Relaxed structures from a DFT study of As on Al's site at the coherent twin boundary on (111) in Al (Fm-3m)

They can include metastable forms, forms that only their symmetry keeps from distorting, and reference structures, such as a clean host or a free molecule. Many lattices were held, and may come from another functional. Learned potentials proposed many of the starting structures, and made any amorphous part.

A periodic cell with the fault and a point defect at one site (191 Al and 1 As atoms), relaxed in r2SCAN:
192
Lattice="8.4618 -4.8854 0 0 9.7708 0 0 0 36.9409" pbc="T T T"
Al 5.654 -3.264 2.256
Al 1.424 -0.822 2.282
Al 4.237 -0.819 2.262
Al 7.052 -0.807 2.262
Al 0 1.644 2.282
Al 2.808 1.621 2.256
Al 5.634 1.625 2.262
Al 1.409 4.079 2.262
Al 4.225 4.066 2.262
Al 7.038 4.063 2.282
Al 0 6.528 2.256
Al 2.828 6.511 2.262
Al 7.053 -4.072 4.574
Al 2.824 -1.63 4.566
Al 5.644 -1.631 4.568
Al 1.409 0.814 4.574
Al 4.227 0.813 4.568
Al 7.052 0.818 4.568
Al 0 3.261 4.566
Al 2.818 3.255 4.568
Al 5.638 3.255 4.566
Al 1.41 5.703 4.568
Al 4.235 5.698 4.568
Al 0 8.144 4.574
Al 4.233 -2.444 6.875
Al 7.051 -2.441 6.874
Al 0 0 6.877
Al 2.823 0 6.874
Al 5.641 0 6.871
Al 1.411 2.445 6.874
Al 4.229 2.442 6.875
Al 7.05 2.441 6.874
Al 0 4.888 6.875
Al 2.821 4.885 6.871
Al 5.639 4.885 6.874
Al 1.412 7.327 6.874
Al 5.64 -3.256 9.194
Al 1.411 -0.815 9.195
Al 4.232 -0.815 9.196
Al 7.052 -0.813 9.196
Al 0 1.63 9.195
Al 2.822 1.629 9.194
Al 5.64 1.628 9.196
Al 1.41 4.072 9.196
Al 4.23 4.07 9.196
Al 7.05 4.07 9.195
Al 0 6.513 9.194
Al 2.822 6.514 9.196
Al 4.231 -2.443 11.517
Al 7.051 -2.442 11.517
Al 0 0 11.515
Al 2.822 0 11.517
Al 5.641 0 11.517
Al 1.411 2.444 11.517
Al 4.231 2.443 11.517
Al 7.051 2.442 11.517
Al 0 4.886 11.517
Al 2.821 4.885 11.517
Al 5.64 4.886 11.517
Al 1.411 7.327 11.517
Al 7.052 -4.071 13.818
Al 2.822 -1.629 13.817
Al 5.641 -1.628 13.818
Al 1.41 0.814 13.818
Al 4.232 0.815 13.818
Al 7.052 0.813 13.818
Al 0 3.258 13.817
Al 2.821 3.257 13.818
Al 5.64 3.256 13.817
Al 1.41 5.699 13.818
Al 4.23 5.7 13.818
Al 0 8.142 13.818
Al 5.64 -3.256 16.123
Al 1.411 -0.815 16.124
Al 4.231 -0.814 16.123
Al 7.051 -0.814 16.123
Al 0 1.629 16.124
Al 2.822 1.629 16.123
Al 5.641 1.628 16.123
Al 1.411 4.071 16.123
Al 4.231 4.071 16.123
Al 7.051 4.071 16.124
Al 0 6.513 16.123
Al 2.82 6.514 16.123
Al 4.231 -2.443 18.427
Al 7.051 -2.443 18.427
Al 0 0 18.427
Al 2.821 0 18.427
Al 5.641 0 18.427
Al 1.41 2.443 18.427
Al 4.231 2.443 18.427
Al 7.051 2.443 18.427
Al 0 4.885 18.427
Al 2.821 4.885 18.427
Al 5.641 4.885 18.427
Al 1.41 7.328 18.427
Al 7.051 -4.071 20.729
Al 2.822 -1.629 20.731
Al 5.641 -1.628 20.731
Al 1.411 0.815 20.729
Al 4.231 0.814 20.731
Al 7.051 0.814 20.731
Al 0 3.258 20.731
Al 2.82 3.257 20.731
Al 5.64 3.256 20.731
Al 1.411 5.7 20.731
Al 4.231 5.699 20.731
Al 0 8.142 20.729
Al 5.64 -3.256 23.037
Al 1.41 -0.814 23.036
Al 4.232 -0.815 23.036
Al 7.052 -0.813 23.036
Al 0 1.628 23.036
Al 2.822 1.629 23.037
Al 5.641 1.628 23.036
Al 1.41 4.072 23.036
Al 4.23 4.071 23.036
Al 7.052 4.071 23.036
Al 0 6.513 23.037
Al 2.821 6.514 23.036
Al 4.231 -2.443 25.337
Al 7.051 -2.442 25.337
Al 0 0 25.339
Al 2.822 0 25.337
Al 5.641 0 25.336
Al 1.411 2.444 25.337
Al 4.231 2.443 25.337
Al 7.051 2.442 25.337
Al 0 4.885 25.337
Al 2.821 4.885 25.336
Al 5.64 4.885 25.337
Al 1.411 7.327 25.337
Al 7.05 -4.07 27.659
Al 2.822 -1.629 27.66
Al 5.64 -1.628 27.658
Al 1.411 0.815 27.659
Al 4.232 0.815 27.658
Al 7.052 0.813 27.658
Al 0 3.258 27.66
Al 2.822 3.257 27.658
Al 5.64 3.256 27.66
Al 1.41 5.699 27.658
Al 4.23 5.7 27.658
Al 0 8.141 27.659
Al 4.229 -2.442 29.979
Al 7.05 -2.441 29.98
Al 0 0 29.977
Al 2.823 0 29.98
Al 5.641 0 29.983
Al 1.412 2.444 29.98
Al 4.233 2.444 29.979
Al 7.051 2.441 29.98
Al 0 4.883 29.979
Al 2.821 4.885 29.983
Al 5.639 4.886 29.98
Al 1.411 7.326 29.98
Al 5.638 -3.255 32.288
Al 1.409 -0.814 32.28
Al 4.227 -0.813 32.285
Al 7.052 -0.818 32.285
Al 0 1.627 32.28
Al 2.824 1.63 32.288
Al 5.644 1.631 32.285
Al 1.41 4.067 32.285
Al 4.235 4.073 32.285
Al 7.053 4.072 32.28
Al 0 6.51 32.288
Al 2.818 6.516 32.285
Al 7.038 -4.063 34.572
Al 2.808 -1.621 34.598
Al 5.634 -1.625 34.592
Al 1.424 0.822 34.572
Al 4.237 0.819 34.592
Al 7.052 0.807 34.592
Al 0 3.243 34.598
Al 2.828 3.26 34.592
Al 5.654 3.264 34.598
Al 1.409 5.692 34.592
Al 4.225 5.704 34.592
Al 0 8.127 34.572
Al 4.231 -2.443 36.897
Al 7.038 -2.42 36.897
As 0 0 36.897
Al 2.847 0 36.897
Al 5.641 0 36.897
Al 4.231 2.443 36.897
Al 7.038 2.42 36.897
Al 1.423 2.465 36.897
Al 0 4.885 36.897
Al 2.821 4.885 36.897
Al 5.615 4.885 36.897
Al 1.423 7.305 36.897
